Relaxed surfaces of Sr2MgWO6 (I4/m)

Miller indices refer to the conventional cell with roughly a = 5.6 Å, c = 8.0 Å. A slab's termination, or an adsorbate's site, needn't be the most stable one. Unless it was free, the lattice is the bulk crystal's, which may come from another functional.

A (100) slab (3 Mg, 18 O, 6 Sr and 3 W atoms), relaxed in r2SCAN with the first 14 atoms held:
30
Lattice="5.5699 0 0 0 7.9701 0 0 0 24.0477" pbc="T T F"
O 1.246 0 10.382
O 4.426 3.985 10.485
O 3.929 0 10.778
O 1.539 3.985 10.88
Mg 0 0 12.024
Sr 2.785 1.993 12.024
O 0 2.064 12.024
W 0 3.985 12.024
O 0 5.906 12.024
Sr 2.785 5.978 12.024
O 4.031 3.985 13.167
O 1.641 0 13.27
O 1.144 3.985 13.563
O 4.324 0 13.665
O 1.466 0 7.789
O 4.277 0 8.121
W 2.712 0 9.04
O 2.734 2.008 9.195
O 2.734 5.962 9.195
Sr 5.491 1.727 9.324
Sr 5.491 6.243 9.324
Mg 2.805 3.985 9.449
Mg 2.765 3.985 14.598
Sr 0.079 1.727 14.724
Sr 0.079 6.243 14.724
O 2.836 2.008 14.852
O 2.836 5.962 14.852
W 2.858 0 15.007
O 1.293 0 15.927
O 4.104 0 16.259
